Relaxed crystal structures

MoO3 (Pm-3m), relaxed in r2SCAN+U:
{"group": "Pm-3m", "cell": {"a": 3.789}, "sites": [["Mo", "1a", 0, 0, 0], ["O", "3d", 0.5, 0, 0]]}

Mo3O8 (Cmmm), relaxed in r2SCAN+U:
{"group": "Cmmm", "cell": {"a": 20.645, "b": 3.778, "c": 3.781}, "sites": [["Mo", "2a", 0, 0, 0], ["Mo", "4g", 0.1834, 0, 0], ["O", "2b", 0.5, 0, 0], ["O", "2d", 0, 0, 0.5], ["O", "4g", 0.0989, 0, 0], ["O", "4h", 0.1892, 0, 0.5], ["O", "4g", 0.2919, 0, 0]]}

Mo9O21(PO4) (P1), relaxed in r2SCAN+U:
{"group": "P1", "cell": {"a": 7.637, "b": 11.085, "c": 11.093, "alpha": 88.27, "beta": 79.9, "gamma": 80.13}, "sites": [["Mo", "1a", 0, 0, 0], ["Mo", "1a", 0.018, 0.4577, 0.5546], ["Mo", "1a", 0.0539, 0.6758, 0.1142], ["Mo", "1a", 0.1301, 0.3418, 0.2294], ["Mo", "1a", 0.2988, 0.233, 0.6577], ["Mo", "1a", 0.3358, 0.8985, 0.7709], ["Mo", "1a", 0.3843, 0.5731, 0.889], ["Mo", "1a", 0.4081, 0.1151, 0.3325], ["Mo", "1a", 0.4545, 0.7855, 0.442], ["Mo", "1a", 0.4992, 0.0017, 0.998], ["Mo", "1a", 0.5177, 0.4569, 0.5552], ["Mo", "1a", 0.5527, 0.6766, 0.1128], ["Mo", "1a", 0.6293, 0.3423, 0.2307], ["Mo", "1a", 0.7965, 0.2359, 0.6661], ["Mo", "1a", 0.8365, 0.8921, 0.776], ["Mo", "1a", 0.8857, 0.5649, 0.8936], ["Mo", "1a", 0.9053, 0.1196, 0.3392], ["Mo", "1a", 0.9534, 0.7873, 0.4437], ["P", "1a", 0.3285, 0.2862, 0.9436], ["P", "1a", 0.8286, 0.2835, 0.9469], ["O", "1a", 0.01, 0.719, 0.2684], ["O", "1a", 0.0314, 0.8306, 0.0453], ["O", "1a", 0.0368, 0.2821, 0.6441], ["O", "1a", 0.0634, 0.9257, 0.8051], ["O", "1a", 0.0765, 0.3894, 0.3993], ["O", "1a", 0.0892, 0.4887, 0.1753], ["O", "1a", 0.1201, 0.587, 0.9391], ["O", "1a", 0.1484, 0.1492, 0.3049], ["O", "1a", 0.1956, 0.2635, 0.0605], ["O", "1a", 0.2184, 0.786, 0.443], ["O", "1a", 0.2403, 0.3067, 0.8285], ["O", "1a", 0.2692, 0.4166, 0.5844], ["O", "1a", 0.2706, 0.9838, 0.9423], ["O", "1a", 0.3105, 0.0842, 0.7102], ["O", "1a", 0.3228, 0.6463, 0.0735], ["O", "1a", 0.3537, 0.1816, 0.4873], ["O", "1a", 0.356, 0.7431, 0.8379], ["O", "1a", 0.3869, 0.2857, 0.2472], ["O", "1a", 0.3898, 0.8556, 0.6159], ["O", "1a", 0.4043, 0.4023, 0.9646], ["O", "1a", 0.431, 0.9594, 0.3729], ["O", "1a", 0.4496, 0.5192, 0.7409], ["O", "1a", 0.4661, 0.0546, 0.1453], ["O", "1a", 0.4746, 0.1704, 0.9213], ["O", "1a", 0.4841, 0.6117, 0.5107], ["O", "1a", 0.5134, 0.7182, 0.2681], ["O", "1a", 0.5278, 0.8316, 0.0461], ["O", "1a", 0.5388, 0.283, 0.6436], ["O", "1a", 0.5753, 0.3896, 0.3995], ["O", "1a", 0.5781, 0.9257, 0.8058], ["O", "1a", 0.5876, 0.4885, 0.1752], ["O", "1a", 0.6214, 0.587, 0.9391], ["O", "1a", 0.6633, 0.149, 0.3056], ["O", "1a", 0.6893, 0.7874, 0.4433], ["O", "1a", 0.695, 0.2617, 0.0623], ["O", "1a", 0.7391, 0.3096, 0.8321], ["O", "1a", 0.7688, 0.4159, 0.5843], ["O", "1a", 0.7702, 0.9826, 0.9472], ["O", "1a", 0.807, 0.086, 0.7125], ["O", "1a", 0.8217, 0.6467, 0.0717], ["O", "1a", 0.8537, 0.1801, 0.4876], ["O", "1a", 0.8573, 0.7431, 0.8356], ["O", "1a", 0.8856, 0.2904, 0.2476], ["O", "1a", 0.8882, 0.8563, 0.619], ["O", "1a", 0.9064, 0.3993, 0.9687], ["O", "1a", 0.9318, 0.9629, 0.3758], ["O", "1a", 0.9496, 0.5173, 0.7435], ["O", "1a", 0.9673, 0.0541, 0.1464], ["O", "1a", 0.9732, 0.1689, 0.921], ["O", "1a", 0.9824, 0.6122, 0.5127]]}

Mo2O5 (Cmmm), relaxed in r2SCAN+U:
{"group": "Cmmm", "cell": {"a": 12.557, "b": 3.897, "c": 3.788}, "sites": [["Mo", "4g", 0.1486, 0, 0], ["O", "2a", 0, 0, 0], ["O", "4h", 0.1515, 0, 0.5], ["O", "4g", 0.3175, 0, 0]]}

Mo18O49 (P2/m), relaxed in r2SCAN+U:
{"group": "P2/m", "cell": {"a": 18.435, "b": 3.776, "c": 14.055, "beta": 115.44}, "sites": [["Mo", "2n", 0.08, 0.5, -0.0008], ["Mo", "2n", 0.0852, 0.5, 0.2814], ["Mo", "2n", 0.127, 0.5, 0.7547], ["Mo", "2n", 0.2223, 0.5, 0.5724], ["Mo", "2n", 0.2589, 0.5, 0.0053], ["Mo", "2n", 0.2771, 0.5, 0.2497], ["Mo", "2n", 0.3599, 0.5, 0.8615], ["Mo", "2n", 0.4129, 0.5, 0.5365], ["Mo", "2n", 0.4533, 0.5, 0.1698], ["O", "2m", 0.0815, 0, 0.0026], ["O", "2m", 0.0799, 0, 0.267], ["O", "2m", 0.1297, 0, 0.7624], ["O", "2m", 0.2196, 0, 0.5721], ["O", "2m", 0.2598, 0, 0.0066], ["O", "2m", 0.2789, 0, 0.2414], ["O", "2m", 0.3627, 0, 0.8719], ["O", "2m", 0.4148, 0, 0.539], ["O", "2m", 0.4488, 0, 0.1641], ["O", "2n", 0.3433, 0.5, 0.1636], ["O", "2n", 0.1989, 0.5, 0.0929], ["O", "2n", 0.1397, 0.5, 0.9085], ["O", "2n", 0.2451, 0.5, 0.856], ["O", "2n", 0.3697, 0.5, 0.0098], ["O", "2n", 0.0339, 0.5, 0.1109], ["O", "2n", 0.1874, 0.5, 0.2705], ["O", "2n", 0.1395, 0.5, 0.4213], ["O", "2n", 0.9813, 0.5, 0.2818], ["O", "2n", 0.3519, 0.5, 0.3818], ["O", "2n", 0.3152, 0.5, 0.5423], ["O", "2n", 0.143, 0.5, 0.638], ["O", "2n", 0.3078, 0.5, 0.7227], ["O", "2n", 0.467, 0.5, 0.8794], ["O", "2n", 0.5151, 0.5, 0.3087], ["O", "1h", 0.5, 0.5, 0.5]]}
